Relaxed structures from a DFT study of Hf(NEtMe)4 adsorbed on Si0.5Ge0.5(100)-(2×1), with one H on each dimer atom

They can include metastable forms and reference structures, such as a clean host or a free molecule. Learned potentials proposed many of the starting structures, and made any amorphous part.

A slab (C12Ge56H80HfN4Si56), relaxed in r2SCAN+rVV10 with the first 64 atoms held:
209
Lattice="15.6507 0 0 0 15.6507 0 0 0 35" pbc="T T F"
H 3.106 1.932 5.044
H 12.511 1.949 5.015
H 0.802 1.977 5.049
H 4.72 1.985 5.044
H 7.021 1.953 5.046
H 8.6 1.961 5.017
H 10.97 1.971 5.021
H 14.876 1.952 5.017
H 0.786 5.855 5
H 3.148 5.877 5.029
H 4.722 5.863 5.037
H 7.016 5.871 5.036
H 8.607 5.855 5.006
H 10.966 5.875 5.018
H 12.543 5.861 5.042
H 14.841 5.87 5.036
H 0.775 9.786 5.017
H 3.144 9.796 5.021
H 4.685 9.774 5.015
H 7.051 9.777 5.017
H 8.627 9.803 5.049
H 10.931 9.757 5.044
H 12.545 9.81 5.044
H 14.847 9.778 5.046
H 0.782 13.68 5.006
H 3.14 13.701 5.018
H 4.718 13.687 5.042
H 7.015 13.696 5.036
H 8.612 13.68 5
H 10.973 13.703 5.029
H 12.547 13.688 5.037
H 14.841 13.697 5.036
Si 1.956 1.956 5.959
Si 5.869 1.956 5.959
Ge 9.782 1.956 5.959
Ge 13.694 1.956 5.959
Ge 1.956 5.869 5.959
Si 5.869 5.869 5.959
Ge 9.782 5.869 5.959
Si 13.694 5.869 5.959
Ge 1.956 9.782 5.959
Ge 5.869 9.782 5.959
Si 9.782 9.782 5.959
Si 13.694 9.782 5.959
Ge 1.956 13.694 5.959
Si 5.869 13.694 5.959
Ge 9.782 13.694 5.959
Si 13.694 13.694 5.959
Ge 1.956 0 7.343
Si 5.869 0 7.343
Si 9.782 0 7.343
Si 13.694 0 7.343
Si 1.956 3.913 7.343
Ge 5.869 3.913 7.343
Ge 9.782 3.913 7.343
Ge 13.694 3.913 7.343
Si 1.956 7.825 7.343
Si 5.869 7.825 7.343
Ge 9.782 7.825 7.343
Si 13.694 7.825 7.343
Ge 1.956 11.738 7.343
Ge 5.869 11.738 7.343
Si 9.782 11.738 7.343
Ge 13.694 11.738 7.343
Ge 7.825 0.001 8.719
Ge 0.025 3.919 8.744
Si 11.74 3.938 8.715
Si 3.891 3.963 8.704
Ge -0.001 7.829 8.724
Si 3.913 7.769 8.675
Si 11.766 7.793 8.688
Ge 7.85 11.745 8.741
Si 3.914 11.764 8.717
Si 11.717 11.79 8.704
Si 3.939 15.618 8.69
Si 11.74 15.592 8.676
Ge 7.822 3.954 8.786
Ge 7.795 7.787 8.756
Ge 15.647 11.781 8.791
Ge 15.62 15.615 8.764
Ge 11.762 1.933 9.986
Ge 3.937 1.955 9.989
Ge 3.93 9.759 9.988
Si 7.802 9.773 10.046
Ge 11.764 9.78 9.984
Si 7.806 1.96 10.059
Si 15.63 1.951 10.06
Si 3.941 5.875 10.134
Si 15.629 9.787 10.068
Si 11.768 13.7 10.139
Si 7.795 5.88 10.228
Ge 11.756 5.873 10.168
Ge 15.637 5.878 10.223
Ge 3.927 13.699 10.177
Ge 7.812 13.704 10.219
Si 15.62 13.706 10.24
Si 5.877 9.787 11.348
Ge 1.95 1.926 11.369
Si 5.879 1.938 11.355
Ge 9.776 1.951 11.366
Si 13.7 1.966 11.36
Ge 9.77 9.746 11.351
Ge 1.948 9.781 11.377
Si 13.697 9.765 11.362
Ge 2.013 5.875 11.613
Si 5.849 5.898 11.576
Ge 9.76 5.903 11.639
Si 13.682 5.87 11.641
Si 5.861 13.696 11.641
Ge 9.835 13.7 11.611
Si 13.672 13.72 11.591
Ge 1.933 13.727 11.659
Si 5.876 0.113 12.843
Si 13.711 0.124 12.829
Ge 5.849 3.819 12.848
Si 13.675 3.802 12.839
Si 5.888 7.946 12.815
Si 13.691 7.933 12.844
Si 5.856 11.621 12.826
Si 1.943 0.129 12.935
Ge 1.977 3.8 12.923
Ge 9.808 3.81 12.935
Si 9.765 7.949 12.914
Ge 9.793 11.615 12.904
Ge 13.668 11.639 12.868
Ge 9.782 0.105 12.951
Ge 1.955 7.928 12.955
Ge 1.976 11.631 12.961
Ge 3.939 0.743 14.124
Si 7.773 0.701 14.115
Si 15.621 0.715 14.081
Si 3.935 3.181 14.13
Si 11.797 3.206 14.117
Ge 15.598 3.166 14.123
Si 7.8 8.524 14.07
Si 15.589 8.511 14.114
Ge 3.991 8.579 14.145
Ge 11.748 8.552 14.126
Si 3.987 11.021 14.108
Ge 7.772 10.977 14.116
Si 11.735 10.995 14.126
Ge 11.809 0.762 14.153
Ge 7.802 3.15 14.162
Ge 15.619 10.956 14.183
H 2.533 13.927 15.371
H 7.721 0.166 15.508
H 15.55 0.208 15.482
H 3.976 3.704 15.528
H 11.841 3.751 15.506
H 7.749 7.99 15.464
H 15.525 7.957 15.499
H 11.71 11.533 15.513
H 4.083 11.555 15.497
H 4.015 0.203 15.56
H 11.871 0.216 15.589
H 7.753 3.682 15.604
H 15.559 3.691 15.568
H 4.069 8.034 15.58
H 11.786 7.991 15.557
H 7.735 11.507 15.559
H 15.571 11.46 15.634
H 13.814 13.052 15.91
H 0.863 13.636 15.873
C 1.901 13.645 16.216
H 2.356 9.89 16.549
H 2.175 12.624 16.498
H 13.624 10.593 16.78
C 13.848 13.327 16.979
H 0.689 9.71 17.068
H 14.447 14.235 17.071
H 1.773 15.618 17.054
H 12.816 13.569 17.276
H 1.88 7.59 17.368
C 1.717 9.745 17.442
C 2.082 14.608 17.374
H 3.156 14.694 17.62
C 13.566 11.08 17.772
N 14.399 12.268 17.8
H 3.903 11.197 17.934
H 12.508 11.367 17.895
C 2.061 8.402 18.076
N 1.841 10.883 18.328
H 3.111 8.352 18.371
N 1.321 14.216 18.545
H 13.326 9.168 18.744
H 14.978 9.763 18.794
C 3.2 11.127 18.779
Hf 0.52 12.353 18.839
C 13.928 10.072 18.852
H 1.448 8.23 18.964
H 0.947 0.545 19.191
H 3.256 12.079 19.323
H 3.573 10.351 19.46
C 1.371 15.25 19.562
H 13.757 10.485 19.848
H 2.404 15.463 19.878
H 0.81 14.951 20.448
H 14.056 13.344 20.638
N 0.176 12.236 20.838
H 1.667 10.851 21.253
C 14.667 12.883 21.421
C 0.963 11.486 21.802
H 14.029 12.162 21.955
H 14.931 13.676 22.133
H 2.413 13.029 22.244
H 0.307 10.802 22.365
C 1.741 12.359 22.783
H 1.075 12.97 23.394
H 2.337 11.743 23.459

A slab (C12Ge56H80HfN4Si56), relaxed in r2SCAN+rVV10 with the first 64 atoms held:
209
Lattice="15.6507 0 0 0 15.6507 0 0 0 35" pbc="T T F"
H 3.106 1.932 5.044
H 12.511 1.949 5.015
H 0.802 1.977 5.049
H 4.72 1.985 5.044
H 7.021 1.953 5.046
H 8.6 1.961 5.017
H 10.97 1.971 5.021
H 14.876 1.952 5.017
H 0.786 5.855 5
H 3.148 5.877 5.029
H 4.722 5.863 5.037
H 7.016 5.871 5.036
H 8.607 5.855 5.006
H 10.966 5.875 5.018
H 12.543 5.861 5.042
H 14.841 5.87 5.036
H 0.775 9.786 5.017
H 3.144 9.796 5.021
H 4.685 9.774 5.015
H 7.051 9.777 5.017
H 8.627 9.803 5.049
H 10.931 9.757 5.044
H 12.545 9.81 5.044
H 14.847 9.778 5.046
H 0.782 13.68 5.006
H 3.14 13.701 5.018
H 4.718 13.687 5.042
H 7.015 13.696 5.036
H 8.612 13.68 5
H 10.973 13.703 5.029
H 12.547 13.688 5.037
H 14.841 13.697 5.036
Si 1.956 1.956 5.959
Si 5.869 1.956 5.959
Ge 9.782 1.956 5.959
Ge 13.694 1.956 5.959
Ge 1.956 5.869 5.959
Si 5.869 5.869 5.959
Ge 9.782 5.869 5.959
Si 13.694 5.869 5.959
Ge 1.956 9.782 5.959
Ge 5.869 9.782 5.959
Si 9.782 9.782 5.959
Si 13.694 9.782 5.959
Ge 1.956 13.694 5.959
Si 5.869 13.694 5.959
Ge 9.782 13.694 5.959
Si 13.694 13.694 5.959
Ge 1.956 0 7.343
Si 5.869 0 7.343
Si 9.782 0 7.343
Si 13.694 0 7.343
Si 1.956 3.913 7.343
Ge 5.869 3.913 7.343
Ge 9.782 3.913 7.343
Ge 13.694 3.913 7.343
Si 1.956 7.825 7.343
Si 5.869 7.825 7.343
Ge 9.782 7.825 7.343
Si 13.694 7.825 7.343
Ge 1.956 11.738 7.343
Ge 5.869 11.738 7.343
Si 9.782 11.738 7.343
Ge 13.694 11.738 7.343
Ge 0.024 3.92 8.743
Si 11.741 3.94 8.716
Si 3.892 3.965 8.706
Ge 0 7.824 8.723
Si 3.913 7.767 8.677
Si 11.765 7.793 8.689
Ge 7.85 11.742 8.742
Si 3.917 11.762 8.716
Si 11.717 11.789 8.703
Si 3.94 15.621 8.689
Ge 7.826 15.649 8.72
Si 11.738 15.594 8.675
Ge 7.82 3.955 8.788
Ge 7.795 7.79 8.761
Ge 15.644 11.782 8.784
Ge 15.62 15.62 8.761
Ge 11.76 1.934 9.986
Ge 3.936 1.957 9.989
Ge 3.936 9.758 9.988
Ge 11.763 9.781 9.984
Si 7.806 1.957 10.057
Si 15.632 1.955 10.06
Si 3.937 5.874 10.143
Si 7.801 9.775 10.059
Si 15.626 9.787 10.056
Si 11.762 13.7 10.133
Si 7.791 5.881 10.234
Ge 11.76 5.874 10.174
Ge 15.641 5.875 10.227
Ge 3.934 13.699 10.168
Ge 7.815 13.699 10.221
Si 15.616 13.708 10.227
Ge 1.95 1.939 11.373
Si 5.88 1.929 11.354
Ge 9.774 1.953 11.366
Si 13.7 1.965 11.356
Ge 1.944 9.784 11.358
Si 5.875 9.783 11.365
Ge 9.775 9.757 11.36
Si 13.699 9.76 11.356
Ge 2.01 5.873 11.629
Si 5.843 5.899 11.589
Ge 9.76 5.904 11.638
Si 13.69 5.871 11.649
Ge 1.933 13.732 11.629
Si 5.865 13.688 11.641
Ge 9.836 13.696 11.617
Si 13.666 13.724 11.575
Si 5.878 0.101 12.842
Si 13.707 0.12 12.82
Ge 5.847 3.809 12.846
Si 13.678 3.797 12.839
Si 5.878 7.944 12.844
Si 5.853 11.62 12.842
Ge 13.662 11.644 12.842
Si 1.939 0.121 12.909
Ge 9.78 0.107 12.948
Ge 9.807 3.812 12.937
Ge 1.949 7.945 12.942
Si 13.702 7.939 12.854
Si 9.769 7.951 12.908
Ge 1.982 11.645 12.926
Ge 9.799 11.619 12.93
Ge 1.978 3.797 12.955
Ge 3.929 0.702 14.115
Si 7.772 0.698 14.116
Si 15.624 0.686 14.071
Ge 11.807 0.762 14.147
Si 3.948 3.141 14.137
Ge 15.589 3.137 14.132
Si 11.798 3.206 14.115
Si 7.809 8.519 14.076
Ge 11.751 8.548 14.124
Si 15.6 8.552 14.117
Si 3.967 11.035 14.11
Ge 7.771 10.972 14.132
Si 11.757 10.992 14.135
Ge 15.623 10.998 14.147
Ge 7.8 3.148 14.162
Ge 3.963 8.594 14.152
H 1.506 5.925 15.332
H 3.968 0.141 15.546
H 15.576 0.147 15.463
H 7.724 0.162 15.509
H 4.044 3.627 15.542
H 11.844 3.748 15.505
H 7.8 7.981 15.468
H 15.566 8.049 15.52
H 11.802 11.516 15.532
H 4.013 11.589 15.496
H 11.868 0.217 15.583
H 15.517 3.64 15.582
H 7.746 3.682 15.605
H 11.787 7.985 15.555
H 3.943 8.064 15.597
H 7.731 11.495 15.578
H 15.562 11.548 15.582
H 3.149 5.934 15.989
C 2.106 5.721 16.237
H 2.021 4.64 16.431
H 5.743 6.616 16.395
H 5.741 9.209 16.476
H 15.319 6.256 16.73
H 1.94 9.598 16.723
N 1.655 6.51 17.358
H 2.269 11.171 17.446
C 5.665 6.736 17.493
C 5.44 9.121 17.535
C 1.744 10.219 17.608
H 0.663 10.432 17.617
C 0.263 6.219 17.658
H 5.855 4.607 17.79
H 4.19 5.159 17.831
H 6.688 6.956 17.836
N 4.795 7.854 17.813
H 4.771 9.954 17.758
H 0.167 5.182 18.025
C 5.213 5.426 18.119
H 6.357 9.245 18.131
H 15.298 8.199 18.279
Hf 2.884 7.652 18.554
C 15.31 7.179 18.669
N 2.164 9.531 18.814
H 14.284 6.888 18.904
H 5.249 5.481 19.208
H 2.318 12.256 19.465
H 0.22 7.186 19.609
C 1.787 10.22 20.033
H 0.7 10.415 20.028
H 1.689 5.207 20.066
H 3.605 11.366 20.287
C 2.527 11.536 20.258
N 2.972 6.801 20.394
H 4.532 8.139 20.829
C 2.309 5.605 20.876
H 1.978 9.55 20.876
H 3.061 4.828 21.1
H 2.223 11.99 21.203
C 3.978 7.32 21.303
H 4.712 6.548 21.581
H 0.687 6.591 21.922
C 1.44 5.823 22.112
H 3.55 7.721 22.23
H 0.927 4.899 22.387
H 2.034 6.138 22.971

A slab (C12Ge56H80HfN4Si56), relaxed in r2SCAN+rVV10 with the first 64 atoms held:
209
Lattice="15.6507 0 0 0 15.6507 0 0 0 35" pbc="T T F"
H 3.106 1.932 5.044
H 12.511 1.949 5.015
H 0.802 1.977 5.049
H 4.72 1.985 5.044
H 7.021 1.953 5.046
H 8.6 1.961 5.017
H 10.97 1.971 5.021
H 14.876 1.952 5.017
H 0.786 5.855 5
H 3.148 5.877 5.029
H 4.722 5.863 5.037
H 7.016 5.871 5.036
H 8.607 5.855 5.006
H 10.966 5.875 5.018
H 12.543 5.861 5.042
H 14.841 5.87 5.036
H 0.775 9.786 5.017
H 3.144 9.796 5.021
H 4.685 9.774 5.015
H 7.051 9.777 5.017
H 8.627 9.803 5.049
H 10.931 9.757 5.044
H 12.545 9.81 5.044
H 14.847 9.778 5.046
H 0.782 13.68 5.006
H 3.14 13.701 5.018
H 4.718 13.687 5.042
H 7.015 13.696 5.036
H 8.612 13.68 5
H 10.973 13.703 5.029
H 12.547 13.688 5.037
H 14.841 13.697 5.036
Si 1.956 1.956 5.959
Si 5.869 1.956 5.959
Ge 9.782 1.956 5.959
Ge 13.694 1.956 5.959
Ge 1.956 5.869 5.959
Si 5.869 5.869 5.959
Ge 9.782 5.869 5.959
Si 13.694 5.869 5.959
Ge 1.956 9.782 5.959
Ge 5.869 9.782 5.959
Si 9.782 9.782 5.959
Si 13.694 9.782 5.959
Ge 1.956 13.694 5.959
Si 5.869 13.694 5.959
Ge 9.782 13.694 5.959
Si 13.694 13.694 5.959
Ge 1.956 0 7.343
Si 5.869 0 7.343
Si 9.782 0 7.343
Si 13.694 0 7.343
Si 1.956 3.913 7.343
Ge 5.869 3.913 7.343
Ge 9.782 3.913 7.343
Ge 13.694 3.913 7.343
Si 1.956 7.825 7.343
Si 5.869 7.825 7.343
Ge 9.782 7.825 7.343
Si 13.694 7.825 7.343
Ge 1.956 11.738 7.343
Ge 5.869 11.738 7.343
Si 9.782 11.738 7.343
Ge 13.694 11.738 7.343
Ge 0.026 3.918 8.74
Si 11.74 3.937 8.716
Si 3.89 3.964 8.701
Ge 0 7.827 8.72
Si 3.914 7.768 8.673
Si 11.766 7.796 8.69
Ge 7.851 11.745 8.745
Si 3.915 11.765 8.715
Si 11.716 11.79 8.708
Si 3.94 15.619 8.689
Ge 7.826 15.648 8.724
Si 11.739 15.591 8.679
Ge 7.821 3.953 8.786
Ge 7.794 7.792 8.76
Ge 15.646 11.781 8.787
Ge 15.619 15.614 8.762
Ge 11.758 1.932 9.989
Ge 3.933 1.957 9.984
Ge 3.936 9.759 9.983
Ge 11.764 9.782 9.992
Si 7.803 1.958 10.061
Si 15.628 1.952 10.055
Si 3.937 5.874 10.132
Si 7.805 9.777 10.058
Si 15.631 9.786 10.059
Si 11.762 13.699 10.147
Si 7.79 5.881 10.226
Ge 11.759 5.874 10.167
Ge 15.643 5.875 10.216
Ge 3.933 13.699 10.173
Ge 7.818 13.701 10.231
Si 15.614 13.705 10.237
Ge 1.946 1.927 11.363
Si 5.871 1.94 11.352
Ge 9.771 1.948 11.372
Si 13.701 1.966 11.356
Ge 1.951 9.775 11.362
Si 5.875 9.791 11.355
Ge 9.773 9.753 11.37
Si 13.706 9.766 11.36
Ge 2.012 5.872 11.614
Si 5.84 5.899 11.574
Ge 9.756 5.904 11.628
Si 13.694 5.867 11.633
Ge 1.933 13.729 11.64
Si 5.863 13.693 11.647
Ge 9.838 13.695 11.64
Si 13.667 13.718 11.594
Si 5.866 0.115 12.838
Si 13.709 0.125 12.824
Ge 5.837 3.821 12.846
Si 13.681 3.804 12.834
Si 5.882 7.945 12.816
Si 13.708 7.928 12.831
Si 5.855 11.621 12.843
Si 1.938 0.124 12.918
Ge 1.974 3.794 12.926
Ge 9.803 3.819 12.926
Ge 1.956 7.931 12.947
Si 9.765 7.939 12.913
Ge 1.984 11.633 12.931
Ge 9.805 11.608 12.949
Ge 13.666 11.634 12.874
Ge 9.775 0.112 12.974
Ge 3.925 0.723 14.123
Si 7.752 0.729 14.112
Si 15.623 0.699 14.079
Ge 11.815 0.792 14.145
Si 3.929 3.166 14.135
Si 11.796 3.23 14.105
Ge 15.596 3.153 14.126
Si 7.796 8.505 14.073
Ge 11.762 8.512 14.109
Si 15.598 8.52 14.114
Ge 3.984 8.586 14.146
Si 3.973 11.03 14.114
Ge 7.768 10.957 14.135
Ge 7.797 3.171 14.153
Si 11.758 10.953 14.153
Ge 15.637 10.969 14.166
H 7.648 0.232 15.513
H 15.572 0.163 15.472
H 3.971 3.69 15.531
H 11.84 3.769 15.497
H 11.828 7.912 15.521
H 7.734 7.956 15.46
H 15.546 7.98 15.505
H 4.015 11.571 15.505
H 3.971 0.159 15.552
H 11.905 0.288 15.591
H 7.749 3.698 15.597
H 15.555 3.68 15.57
H 4.046 8.04 15.581
H 11.775 11.43 15.567
H 7.71 11.467 15.582
H 15.619 11.496 15.609
H 9.952 14.607 15.784
H 13.489 12.903 15.981
H 9.964 12.87 16.066
H 8.446 13.764 16.205
C 9.527 13.816 16.417
H 9.788 9.346 16.474
H 12.386 14.096 16.686
H 9.645 0.971 16.828
C 13.144 13.35 16.929
H 11.329 9.688 17.263
H 13.72 10.659 17.27
H 14.009 13.875 17.364
C 10.266 9.526 17.453
H 7.772 10.05 17.476
N 12.61 12.357 17.839
N 9.796 14.008 17.827
C 9.754 0.853 17.909
H 10.163 8.594 18.031
H 10.819 0.906 18.148
N 9.672 10.657 18.13
C 13.591 11.331 18.14
H 7.51 12.429 18.122
H 8.083 15.167 18.166
H 14.577 11.796 18.299
H 9.249 1.696 18.384
C 8.264 10.415 18.393
C 9.163 15.181 18.393
Hf 10.702 12.371 18.606
C 7.528 11.649 18.887
H 8.158 9.602 19.131
H 6.497 11.4 19.145
H 12.25 10.041 19.286
C 13.234 10.512 19.372
H 13.959 9.71 19.52
H 9.255 15.123 19.482
H 7.997 12.069 19.782
H 13.226 11.14 20.265
H 12.111 14.163 20.287
N 10.741 12.606 20.624
C 11.625 13.643 21.122
H 9.666 10.926 21.186
C 10.188 11.761 21.665
H 11.099 14.408 21.709
H 12.425 13.228 21.756
H 8.406 12.932 22.053
H 11.006 11.316 22.257
C 9.227 12.477 22.611
H 9.73 13.265 23.174
H 8.805 11.774 23.332

A slab (C12Ge56H80HfN4Si56), relaxed in r2SCAN+rVV10 with the first 64 atoms held:
209
Lattice="15.6507 0 0 0 15.6507 0 0 0 35" pbc="T T F"
H 3.106 1.932 5.044
H 12.511 1.949 5.015
H 0.802 1.977 5.049
H 4.72 1.985 5.044
H 7.021 1.953 5.046
H 8.6 1.961 5.017
H 10.97 1.971 5.021
H 14.876 1.952 5.017
H 0.786 5.855 5
H 3.148 5.877 5.029
H 4.722 5.863 5.037
H 7.016 5.871 5.036
H 8.607 5.855 5.006
H 10.966 5.875 5.018
H 12.543 5.861 5.042
H 14.841 5.87 5.036
H 0.775 9.786 5.017
H 3.144 9.796 5.021
H 4.685 9.774 5.015
H 7.051 9.777 5.017
H 8.627 9.803 5.049
H 10.931 9.757 5.044
H 12.545 9.81 5.044
H 14.847 9.778 5.046
H 0.782 13.68 5.006
H 3.14 13.701 5.018
H 4.718 13.687 5.042
H 7.015 13.696 5.036
H 8.612 13.68 5
H 10.973 13.703 5.029
H 12.547 13.688 5.037
H 14.841 13.697 5.036
Si 1.956 1.956 5.959
Si 5.869 1.956 5.959
Ge 9.782 1.956 5.959
Ge 13.694 1.956 5.959
Ge 1.956 5.869 5.959
Si 5.869 5.869 5.959
Ge 9.782 5.869 5.959
Si 13.694 5.869 5.959
Ge 1.956 9.782 5.959
Ge 5.869 9.782 5.959
Si 9.782 9.782 5.959
Si 13.694 9.782 5.959
Ge 1.956 13.694 5.959
Si 5.869 13.694 5.959
Ge 9.782 13.694 5.959
Si 13.694 13.694 5.959
Ge 1.956 0 7.343
Si 5.869 0 7.343
Si 9.782 0 7.343
Si 13.694 0 7.343
Si 1.956 3.913 7.343
Ge 5.869 3.913 7.343
Ge 9.782 3.913 7.343
Ge 13.694 3.913 7.343
Si 1.956 7.825 7.343
Si 5.869 7.825 7.343
Ge 9.782 7.825 7.343
Si 13.694 7.825 7.343
Ge 1.956 11.738 7.343
Ge 5.869 11.738 7.343
Si 9.782 11.738 7.343
Ge 13.694 11.738 7.343
Ge 7.826 -0.001 8.723
Ge 0.024 3.918 8.742
Si 11.741 3.939 8.718
Si 3.892 3.962 8.702
Ge -0.001 7.825 8.722
Si 3.914 7.767 8.674
Si 11.766 7.793 8.691
Ge 7.851 11.743 8.743
Si 3.916 11.767 8.711
Si 11.716 11.786 8.706
Si 3.941 15.62 8.688
Si 11.739 15.592 8.677
Ge 7.821 3.954 8.788
Ge 7.795 7.79 8.762
Ge 15.645 11.779 8.787
Ge 15.619 15.616 8.761
Ge 11.76 1.934 9.989
Ge 3.939 1.955 9.987
Ge 3.935 9.762 9.976
Ge 11.761 9.778 9.993
Si 7.805 1.959 10.062
Si 15.629 1.951 10.057
Si 3.939 5.872 10.134
Si 7.805 9.776 10.057
Si 15.626 9.785 10.06
Si 11.763 13.697 10.137
Si 7.794 5.88 10.233
Ge 11.758 5.873 10.177
Ge 15.638 5.874 10.223
Ge 3.935 13.7 10.168
Ge 7.815 13.7 10.225
Si 15.616 13.705 10.231
Si 5.871 9.796 11.349
Ge 1.95 1.928 11.362
Si 5.876 1.935 11.36
Ge 9.774 1.953 11.371
Si 13.701 1.964 11.359
Ge 9.772 9.744 11.371
Ge 1.952 9.78 11.355
Si 13.701 9.761 11.364
Ge 2.011 5.87 11.615
Si 5.843 5.895 11.578
Ge 9.759 5.904 11.647
Si 13.69 5.867 11.649
Ge 1.937 13.729 11.631
Si 5.862 13.693 11.645
Ge 9.837 13.691 11.621
Si 13.668 13.717 11.582
Si 5.873 0.108 12.848
Si 13.708 0.116 12.821
Si 13.681 3.796 12.846
Si 5.877 7.95 12.806
Si 5.853 11.624 12.841
Si 1.944 0.12 12.91
Ge 1.976 3.792 12.93
Ge 5.842 3.814 12.854
Ge 9.808 3.812 12.944
Ge 1.96 7.935 12.936
Si 9.766 7.944 12.934
Si 13.7 7.933 12.851
Ge 1.985 11.638 12.925
Ge 9.801 11.611 12.934
Ge 13.663 11.639 12.862
Ge 9.779 0.104 12.95
Ge 3.926 0.718 14.124
Si 7.772 0.699 14.119
Si 15.627 0.683 14.067
Ge 11.808 0.757 14.148
Ge 15.601 3.133 14.125
Si 3.931 3.162 14.138
Si 11.801 3.199 14.117
Si 7.781 8.518 14.068
Ge 11.76 8.531 14.141
Si 15.609 8.539 14.1
Ge 3.983 8.588 14.141
Si 3.97 11.032 14.111
Ge 7.769 10.97 14.129
Si 11.753 10.977 14.149
Ge 7.799 3.149 14.165
Ge 15.634 10.985 14.155
H 7.723 0.164 15.512
H 15.581 0.15 15.461
H 3.97 3.684 15.536
H 11.855 3.729 15.509
H 7.667 7.982 15.453
H 15.596 8.016 15.492
H 11.78 11.511 15.543
H 4.01 11.573 15.501
H 3.962 0.153 15.553
H 11.87 0.212 15.584
H 15.567 3.624 15.579
H 7.739 3.68 15.608
H 4.043 8.038 15.575
H 11.824 7.958 15.569
H 7.728 11.487 15.577
H 15.607 11.515 15.598
H 9.737 6.652 16.066
H 9.853 9.134 16.277
H 0.505 5.846 16.475
H 13.8 6.641 16.483
H 13.866 4.912 16.744
H 13.551 10.304 16.831
H 13.943 8.592 17.007
H 9.561 4.464 17.22
C 14.111 5.881 17.212
C 9.716 6.613 17.171
H 11.222 5.066 17.318
C 15.62 5.973 17.419
H 8.656 6.743 17.445
C 9.886 8.984 17.371
C 13.903 9.543 17.547
C 10.194 5.25 17.634
N 10.485 7.713 17.723
H 8.847 9.053 17.726
H 0.236 6.947 17.837
H 10.455 9.816 17.793
H 14.94 9.8 17.813
H 0.323 5.201 18.105
N 13.335 6.036 18.431
H 13.052 3.956 18.683
H 10.161 5.171 18.726
N 13.039 9.454 18.707
H 12.606 11.495 18.659
Hf 12.143 7.631 18.928
C 13.38 4.84 19.254
C 12.949 10.733 19.38
H 14.384 4.622 19.642
H 13.953 11.061 19.699
H 8.928 6.897 20.041
H 12.712 4.936 20.113
H 9.13 8.639 20.213
H 11.005 10.431 20.289
C 12.018 10.724 20.578
N 11.514 7.406 20.841
C 9.06 7.701 20.767
H 11.969 11.718 21.024
H 13.605 7.209 21.098
H 12.362 10.023 21.339
H 8.171 7.744 21.399
C 10.296 7.475 21.616
C 12.678 7.211 21.69
H 12.643 6.252 22.228
H 10.175 6.549 22.202
H 12.779 8.01 22.439
H 10.381 8.287 22.358

The free adsorbate (C12H32HfN4), relaxed in r2SCAN+rVV10:
49
C12H32HfN4
Hf -0.128 0.31 -0.041
C 1.001 0.098 4.007
C 0.204 -0.653 2.942
N -0.446 0.206 1.971
C -1.554 0.962 2.52
H 1.762 0.725 3.538
H 0.36 0.74 4.612
H 1.498 -0.603 4.682
H -0.548 -1.289 3.439
H 0.875 -1.333 2.407
H -2.093 1.484 1.72
H -2.281 0.307 3.026
H -1.241 1.726 3.245
C 1.325 -3.587 -1.175
C 1.106 -2.155 -1.656
N 1.158 -1.159 -0.606
C 2.465 -1.02 0.009
H 0.599 -3.849 -0.403
H 2.324 -3.721 -0.757
H 1.218 -4.29 -2.003
H 1.856 -1.922 -2.432
H 0.127 -2.082 -2.142
H 2.753 -1.887 0.618
H 2.483 -0.149 0.679
H 3.256 -0.86 -0.741
C -2.4 -1.989 0.06
C -2.84 -0.935 -0.942
N -1.884 0.149 -1.085
C -2.366 1.132 -2.037
H -2.305 -1.567 1.063
H -1.434 -2.421 -0.217
H -3.125 -2.804 0.102
H -3.004 -1.413 -1.923
H -3.822 -0.534 -0.639
H -1.661 1.959 -2.131
H -3.335 1.553 -1.728
H -2.513 0.691 -3.035
C 1.426 1.459 -2.717
C 1.248 2.587 -1.715
N 0.617 2.166 -0.479
C 0.523 3.275 0.452
H 1.839 1.844 -3.651
H 0.472 0.977 -2.952
H 2.102 0.693 -2.334
H 0.648 3.391 -2.177
H 2.231 3.038 -1.501
H -0.065 4.107 0.035
H 1.516 3.678 0.704
H 0.051 2.965 1.386
